Relaxed point defects in YWPd6 (P4/mmm)

Each is one defect in a periodic cell, named by the atoms that it adds and removes. Nearby atoms may have rearranged, and its site needn't be the most stable one. Unless it was free, the lattice is the bulk crystal's, which may come from another functional.

One interstitial C atom (CPd48W8Y8, net moment 6.3 μB), relaxed in r2SCAN with the lattice free:
65
Lattice="-7.9704 -8.0239 0 7.9704 0 -8.0862 15.9408 -16.0478 -16.1724" pbc="T T T"
Pd 17.94 -20.069 -22.364
W 11.998 -20.069 -20.225
Pd 13.991 -18.065 -20.225
Pd 17.94 -17.889 -20.225
W 15.964 -16.065 -20.225
Pd 17.94 -14.057 -20.225
Pd 11.98 -22.071 -18.377
Pd 11.98 -18.066 -18.377
Pd 13.955 -16.057 -18.369
Pd 15.93 -14.047 -18.377
Pd 17.94 -12.045 -18.385
Pd 13.975 -20.069 -18.345
Pd 15.948 -18.043 -18.325
Pd 17.94 -16.016 -18.307
Pd 9.97 -22.084 -16.241
Y 11.976 -20.069 -16.226
Pd 9.97 -18.053 -16.241
Pd 13.955 -18.055 -16.182
Y 11.965 -16.057 -16.182
Pd 13.955 -14.059 -16.182
Y 15.934 -12.045 -16.226
Pd 9.97 -14.061 -16.124
Y 11.976 -12.045 -16.139
Pd 9.97 -16.016 -14.057
Pd 6.005 -20.069 -14.019
Pd 7.977 -18.043 -14.04
Pd 5.985 -16.057 -13.995
Pd 7.959 -14.047 -13.987
Pd 11.98 -14.047 -13.987
Pd 9.97 -12.045 -13.98
Pd 11.98 -10.042 -13.987
Pd 5.949 -14.048 -12.139
W 7.941 -12.045 -12.139
Pd 9.97 -10.033 -12.139
W 7.993 -8.024 -12.139
W 11.946 -8.024 -12.139
Pd 9.97 -6.2 -12.139
Pd 5.965 -12.045 -10.259
Pd 7.959 -10.042 -10.291
Pd 5.985 -8.033 -10.283
Pd 3.992 -14.071 -10.238
Pd 3.992 -10.019 -10.238
Pd 9.97 -8.074 -10.221
Pd 7.977 -6.047 -10.238
Pd 1.999 -12.045 -10
Y -0.007 -12.045 -8.052
Pd 5.985 -10.031 -8.096
Y 3.994 -8.033 -8.096
Y 7.975 -8.033 -8.096
Pd 5.985 -6.035 -8.096
Pd 1.999 -10.029 -8.038
Pd 1.999 -8.074 -5.971
Pd 0.007 -6.047 -5.954
Pd 3.992 -6.047 -5.954
Pd 3.992 -1.995 -5.954
Pd -2.006 -12.045 -5.933
Pd -0.011 -10.042 -5.901
Pd -1.986 -8.033 -5.909
Pd -2.021 -10.041 -4.053
Pd -1.95 -6.024 -4.053
W 0.015 -4.021 -4.053
C 1.999 -4.021 -4.053
W 3.984 -4.021 -4.053
W 3.976 -0.018 -4.053
Y 0.004 -0.009 -0.01
